Relaxed structures: Fm-3m TiN(100) on R-3m NaN3(11-20)

7 cells of TiN(100) on 2 of NaN3(11-20), with [01-3] along [2-201]; the film is strained by +2.3% and −2.5% in the plane and +0.3% along its normal. The learned potential PET-MAD placed the film on the substrate, for up to three pairs of terminations. DFT then relaxed up to 6 Å on each side of the interface, with the rest of the substrate held and the rest of the film rigid, and the same atoms of each slab alone.

The interface (108 N, 22 Na and 42 Ti atoms), relaxed in r2SCAN+rVV10:
172
Lattice="3.1814 5.7048 0 -7.7828 5.7048 0 0 0 44.8" pbc="T T F"
N 0.544 2.227 6.967
N 1.544 2.838 6.985
N -2.939 3.45 7.004
N -1.757 7.931 6.967
N -0.757 8.543 6.985
N -5.239 9.155 7.004
Na -2.331 5.689 7.155
Na 3.151 5.689 7.155
Na -1.175 2.843 8.688
Na -3.476 8.548 8.688
N -6.123 5.206 8.798
N -0.641 5.206 8.798
N -5.059 5.694 8.811
N 0.423 5.694 8.811
N -3.996 6.184 8.83
N 1.486 6.184 8.83
N 0.496 2.408 10.539
N -1.805 8.113 10.539
N 1.582 2.851 10.552
N -2.814 3.292 10.566
Na -2.305 5.701 10.589
Na 3.177 5.701 10.589
N -0.719 8.556 10.552
N -5.115 8.997 10.566
Na -1.15 2.852 12.354
N -6.135 5.264 12.354
N -0.653 5.264 12.354
N -5.042 5.705 12.354
N 0.44 5.705 12.354
N -3.948 6.146 12.354
N 1.534 6.146 12.354
Na -3.451 8.557 12.354
Na 0 0 14.13
N 0.497 2.412 14.13
N -3.891 2.852 14.13
N 1.591 2.852 14.13
N -2.798 3.293 14.13
Na -2.301 5.705 14.13
N -1.803 8.116 14.13
N -5.099 8.998 14.13
Na -1.15 2.852 15.906
N -6.135 5.264 15.906
N -0.653 5.264 15.906
N -5.042 5.705 15.906
N 0.44 5.705 15.906
N -3.948 6.146 15.906
N 1.534 6.146 15.906
Na -3.451 8.557 15.906
Na 0 0 17.681
N 0.497 2.412 17.681
N -3.891 2.852 17.681
N 1.591 2.852 17.681
N -2.798 3.293 17.681
Na -2.301 5.705 17.681
N -1.803 8.116 17.681
N -5.099 8.998 17.681
Na -1.15 2.852 19.457
N -6.135 5.264 19.457
N -0.653 5.264 19.457
N -5.042 5.705 19.457
N 0.44 5.705 19.457
N -3.948 6.146 19.457
N 1.534 6.146 19.457
Na -3.451 8.557 19.457
N 0.581 2.419 21.246
Na -7.701 5.717 21.243
Na -2.374 5.706 21.243
N -2.872 3.299 21.258
N -1.86 8.108 21.315
N -6.119 8.574 21.282
N -0.775 8.554 21.285
N -5.034 9.02 21.321
N -0.616 5.237 22.822
N 0.452 5.719 22.816
N 1.519 6.2 22.835
Na -1.139 2.866 22.948
N -6.103 5.245 23.235
N -5.03 5.72 23.244
N -3.956 6.194 23.244
Na -3.442 8.573 23.245
N 1.185 2.564 24.721
N -3.45 3.183 24.72
Na 2.862 5.421 24.665
Na -1.948 6.031 24.661
N -1.277 8.284 24.711
N -5.59 8.873 24.72
N 0.179 1.975 24.811
N -2.444 3.772 24.816
N 2.589 5.331 27.115
N -1.676 6.125 27.115
N -2.378 2.045 27.189
N 0.11 3.705 27.188
N -4.16 4.508 27.191
N -5.891 6.947 27.191
N -3.434 8.58 27.166
Ti -0.229 1.679 27.285
Ti -2.039 4.071 27.283
Ti 0.457 5.728 27.346
Ti -1.359 8.173 27.296
Ti -5.511 8.987 27.295
Ti -6.234 4.913 27.361
Ti -3.816 6.543 27.361
N -0.254 1.652 29.299
Ti -2.364 2.07 29.332
Ti 0.097 3.681 29.331
N -2.013 4.099 29.299
Ti -4.125 4.488 29.348
N -6.257 4.917 29.318
Ti 2.578 5.327 29.323
N 0.457 5.728 29.304
Ti -1.665 6.129 29.323
N -3.793 6.538 29.318
Ti -5.925 6.968 29.348
N -1.315 8.163 29.305
Ti -3.435 8.58 29.349
N -5.554 8.997 29.304
Ti -0.242 1.658 31.395
N -2.373 2.059 31.449
N 0.106 3.693 31.449
Ti -2.026 4.093 31.395
Ti -6.265 4.911 31.403
N 2.58 5.323 31.447
Ti 0.457 5.728 31.396
N -1.665 6.133 31.447
Ti -3.785 6.544 31.403
Ti -1.315 8.173 31.398
Ti -5.553 8.988 31.398
N -4.141 4.505 31.455
N -5.909 6.951 31.455
N -3.434 8.58 31.456
N -0.247 1.653 33.525
N -2.016 4.098 33.525
N -6.261 4.913 33.525
N 0.459 5.728 33.525
N -3.785 6.543 33.525
N -1.31 8.173 33.525
N -5.555 8.988 33.525
Ti -2.372 2.061 33.555
Ti 0.103 3.691 33.555
Ti -4.141 4.506 33.555
Ti 2.579 5.321 33.555
Ti -1.666 6.136 33.555
Ti -5.91 6.951 33.555
Ti -3.435 8.581 33.555
Ti -0.248 1.651 35.636
Ti -2.018 4.096 35.636
Ti -6.262 4.911 35.636
Ti 0.458 5.726 35.636
Ti -3.787 6.541 35.636
Ti -1.311 8.171 35.636
Ti -5.556 8.986 35.636
N -2.369 2.059 35.657
N 0.106 3.689 35.657
N -4.139 4.504 35.657
N 2.581 5.319 35.657
N -1.663 6.134 35.657
N -5.908 6.949 35.657
N -3.433 8.579 35.657
Ti -2.368 2.058 37.639
Ti 0.107 3.688 37.639
Ti -4.138 4.503 37.639
Ti 2.582 5.318 37.639
Ti -1.662 6.133 37.639
Ti -5.907 6.948 37.639
Ti -3.431 8.578 37.639
N -0.245 1.652 37.825
N -2.014 4.097 37.825
N -6.259 4.912 37.825
N 0.461 5.727 37.825
N -3.784 6.542 37.825
N -1.308 8.172 37.825
N -5.553 8.987 37.825

The slab of R-3m NaN3(11-20) alone (66 N and 22 Na atoms), relaxed in r2SCAN+rVV10:
88
Lattice="3.1814 5.7048 0 -7.7828 5.7048 0 0 0 32" pbc="T T F"
N 0.544 2.227 7.052
N 1.544 2.838 7.07
N -2.939 3.45 7.089
N -1.757 7.931 7.052
N -0.757 8.543 7.07
N -5.239 9.155 7.089
Na -2.331 5.689 7.24
Na 3.151 5.689 7.24
Na -1.175 2.843 8.773
Na -3.476 8.548 8.773
N -6.123 5.206 8.883
N -0.641 5.206 8.883
N -5.059 5.694 8.896
N 0.423 5.694 8.896
N -3.996 6.184 8.915
N 1.486 6.184 8.915
N 0.496 2.408 10.624
N 1.582 2.851 10.636
N -1.805 8.113 10.624
N -0.719 8.556 10.636
N -2.814 3.292 10.651
Na -2.305 5.701 10.674
Na 3.177 5.701 10.674
N -5.115 8.997 10.651
Na -1.15 2.852 12.439
N -6.135 5.264 12.439
N -0.653 5.264 12.439
N -5.042 5.705 12.439
N 0.44 5.705 12.439
N -3.948 6.146 12.439
N 1.534 6.146 12.439
Na -3.451 8.557 12.439
Na 0 0 14.215
N 0.497 2.412 14.215
N -3.891 2.852 14.215
N 1.591 2.852 14.215
N -2.798 3.293 14.215
Na -2.301 5.705 14.215
N -1.803 8.116 14.215
N -5.099 8.998 14.215
Na -1.15 2.852 15.991
N -6.135 5.264 15.991
N -0.653 5.264 15.991
N -5.042 5.705 15.991
N 0.44 5.705 15.991
N -3.948 6.146 15.991
N 1.534 6.146 15.991
Na -3.451 8.557 15.991
Na 0 0 17.766
N 0.497 2.412 17.766
N -3.891 2.852 17.766
N 1.591 2.852 17.766
N -2.798 3.293 17.766
Na -2.301 5.705 17.766
N -1.803 8.116 17.766
N -5.099 8.998 17.766
Na -1.15 2.852 19.542
N -6.135 5.264 19.542
N -0.653 5.264 19.542
N -5.042 5.705 19.542
N 0.44 5.705 19.542
N -3.948 6.146 19.542
N 1.534 6.146 19.542
Na -3.451 8.557 19.542
N 0.523 2.419 21.313
N -3.874 2.864 21.343
Na -7.768 5.718 21.311
Na -2.286 5.718 21.311
N -1.778 8.124 21.314
N -6.174 8.568 21.343
N -2.788 3.309 21.374
N -5.088 9.013 21.375
N -6.058 5.251 23.056
N -0.576 5.251 23.057
N -4.993 5.739 23.087
N 0.489 5.739 23.086
N -3.928 6.226 23.12
N 1.554 6.226 23.119
Na -1.094 2.886 23.199
Na -3.394 8.591 23.199
Na -7.708 5.756 24.749
N 0.695 2.28 24.835
Na -2.226 5.755 24.75
N -1.606 7.984 24.837
N -3.793 2.9 24.877
N -2.797 3.518 24.922
N -6.093 8.605 24.876
N -5.098 9.224 24.923

The strained slab of Fm-3m TiN(100) alone (42 N and 42 Ti atoms), relaxed in r2SCAN+rVV10:
84
Lattice="3.1814 5.7048 0 -7.7828 5.7048 0 0 0 24" pbc="T T F"
N -2.369 2.064 6.676
N 0.106 3.694 6.675
N -4.138 4.509 6.676
N 2.582 5.324 6.676
N -1.663 6.139 6.676
N -5.907 6.954 6.676
N -3.432 8.584 6.675
Ti -0.247 1.657 6.85
Ti -2.016 4.101 6.85
Ti -6.26 4.916 6.85
Ti 0.459 5.732 6.85
Ti -3.785 6.546 6.85
Ti -1.31 8.176 6.85
Ti -5.554 8.992 6.85
N -0.246 1.657 8.824
N -2.016 4.102 8.824
N -6.26 4.917 8.824
N 0.46 5.731 8.824
N -3.785 6.547 8.824
N -1.31 8.177 8.824
N -5.554 8.992 8.824
Ti -2.369 2.064 8.862
Ti 0.106 3.694 8.862
Ti -4.138 4.509 8.862
Ti 2.582 5.324 8.862
Ti -1.662 6.139 8.862
Ti -5.907 6.954 8.862
Ti -3.432 8.584 8.862
Ti -0.247 1.657 10.916
Ti -2.015 4.102 10.916
Ti -6.26 4.917 10.916
Ti 0.46 5.732 10.916
Ti -3.786 6.547 10.916
Ti -1.31 8.177 10.916
Ti -5.553 8.992 10.916
N -2.369 2.064 10.973
N 0.107 3.694 10.973
N -4.138 4.51 10.973
N 2.582 5.324 10.973
N -1.663 6.139 10.973
N -5.908 6.954 10.973
N -3.431 8.584 10.973
N -0.245 1.657 13.045
N -2.014 4.102 13.045
N -6.259 4.917 13.045
N 0.461 5.732 13.045
N -3.783 6.547 13.045
N -1.308 8.177 13.045
N -5.553 8.992 13.045
Ti -2.37 2.065 13.075
Ti 0.106 3.695 13.075
Ti -4.139 4.51 13.075
Ti 2.581 5.325 13.075
Ti -1.664 6.14 13.075
Ti -5.908 6.955 13.075
Ti -3.433 8.585 13.075
Ti -0.246 1.655 15.156
N -2.367 2.062 15.177
N 0.108 3.692 15.177
Ti -2.015 4.1 15.156
N -4.136 4.508 15.177
Ti -6.26 4.915 15.156
N 2.583 5.322 15.177
Ti 0.46 5.73 15.156
N -1.661 6.137 15.177
Ti -3.784 6.545 15.156
N -5.906 6.952 15.177
Ti -1.309 8.175 15.156
N -3.43 8.582 15.177
Ti -5.554 8.989 15.156
Ti -2.366 2.062 17.159
Ti 0.109 3.692 17.159
Ti -4.135 4.507 17.159
Ti 2.584 5.322 17.159
Ti -1.66 6.137 17.159
Ti -5.904 6.952 17.159
Ti -3.429 8.582 17.159
N -0.243 1.656 17.345
N -2.012 4.101 17.345
N -6.257 4.916 17.345
N 0.463 5.731 17.345
N -3.781 6.546 17.345
N -1.306 8.176 17.345
N -5.551 8.991 17.345
